Relaxed structures: In0.6875Al0.3125P0.625Sb0.375/In0.875Al0.125As on InAs0.6875P0.3125(001)

Each layer is strained to the substrate's lattice, and an alloy is one quasirandom cell.

Bulk In0.6875Al0.3125P0.625Sb0.375, strained in its (001) plane (5 Al, 11 In, 10 P and 6 Sb atoms), relaxed in r2SCAN+rVV10:
32
Lattice="8.5178 0 0 0 8.5178 0 0 0 11.8922" pbc="T T T"
In 4.417 0.002 0.535
In 4.416 4.257 0.541
In 8.336 0.162 0.723
In 8.346 4.098 0.725
Sb 2.166 0.057 2.145
Sb 2.179 4.181 2.178
P 6.317 0.14 2.27
P 6.311 4.102 2.287
In 6.381 6.387 3.552
Al 6.241 2.104 3.699
In 2.075 6.392 3.771
In 2.291 2.097 3.996
P 4.453 2.02 5.331
Sb 4.29 6.487 5.349
Sb 8.374 2.139 5.369
Sb 8.435 6.382 5.44
Al 4.322 0.15 6.822
In 4.316 4.127 6.79
Al 8.485 0.018 6.948
Al 8.484 4.249 6.977
P 2.179 0.063 8.064
P 2.083 4.217 8.151
P 6.447 4.331 8.246
P 6.355 8.464 8.16
In 2.266 6.415 9.523
Al 6.277 6.41 9.453
In 2.119 2.118 9.643
In 6.397 2.12 9.575
P 4.43 6.389 10.943
P 4.301 2.132 11.007
P 8.471 2.122 11.035
Sb 8.397 6.4 11.023

A superlattice of the two layers (9 Al, 24 As, 39 In, 13 P and 11 Sb atoms), relaxed in r2SCAN:
96
Lattice="8.5178 0 0 0 8.5178 0 0 0 35.9678" pbc="T T T"
In 8.328 0.076 0.647
In 4.397 0.028 0.708
In 4.398 4.213 0.724
In 8.34 4.165 0.764
Sb 2.088 0.071 2.196
P 6.377 0.131 2.308
Sb 2.13 4.161 2.272
P 6.345 4.106 2.367
In 6.387 6.396 3.605
Al 6.272 2.094 3.733
In 2.06 6.401 3.802
In 2.237 2.08 4.067
P 4.444 2.018 5.323
Sb 8.346 2.142 5.434
Sb 4.278 6.495 5.365
Sb 8.435 6.387 5.477
Al 4.316 0.16 6.817
In 4.316 4.125 6.787
Al 8.476 0.016 6.966
Al 8.477 4.261 6.998
P 2.174 0.073 8.041
P 2.079 4.222 8.14
P 6.344 8.47 8.14
P 6.443 4.337 8.246
Al 6.271 6.428 9.417
In 6.399 2.115 9.549
In 2.253 6.429 9.481
In 2.104 2.119 9.611
P 4.29 2.14 10.94
P 4.419 6.411 10.87
P 8.468 2.102 11.011
Sb 8.39 6.447 10.98
In 4.405 0.013 12.337
In 4.404 4.28 12.319
In 8.326 4.123 12.514
In 8.341 0.17 12.636
Sb 2.17 4.235 13.925
Sb 2.213 0.058 14.007
P 6.289 4.135 14.044
P 6.259 0.163 14.104
In 6.325 6.387 15.339
Al 6.199 2.175 15.461
In 2.146 6.375 15.608
In 2.372 2.185 15.742
Sb 8.4 2.139 16.957
Sb 8.423 6.396 17.136
P 4.473 2.245 17.161
Sb 4.325 6.286 17.245
In 4.339 0.154 18.656
Al 4.341 4.082 18.69
In 8.493 0.074 18.772
In 8.494 4.197 18.775
As 2.274 4.172 20.091
As 2.183 0.059 20.173
As 6.286 4.2 20.193
As 6.379 0.034 20.278
In 2.193 6.357 21.589
In 6.357 6.356 21.686
In 2.159 2.137 21.767
In 6.383 2.14 21.792
As 0.035 6.369 23.122
As 4.248 6.379 23.21
As 0.007 2.127 23.274
As 4.274 2.121 23.31
In 8.504 4.298 24.728
In 8.504 8.458 24.735
In 4.285 4.284 24.764
In 4.284 8.475 24.766
As 2.126 4.258 26.212
As 2.135 8.502 26.236
As 6.402 4.36 26.308
As 6.389 8.398 26.332
In 2.15 2.136 27.72
In 6.372 2.134 27.737
In 2.146 6.367 27.729
Al 6.373 6.364 27.739
As 8.425 6.38 29.1
As 0.013 2.116 29.206
As 4.349 6.281 29.179
As 4.247 2.214 29.29
Al 4.252 4.284 30.641
In 0.008 4.282 30.657
In 0.003 8.473 30.665
In 4.245 8.469 30.66
As 6.28 4.276 32.021
As 2.233 4.304 32.091
As 6.383 8.486 32.142
As 2.122 8.461 32.204
In 6.343 2.157 33.533
In 2.146 2.153 33.622
In 6.377 6.343 33.618
In 2.128 6.348 33.773
As 4.295 2.128 35.124
As 8.452 2.168 35.052
As 8.436 6.341 35.234
As 4.326 6.372 35.221
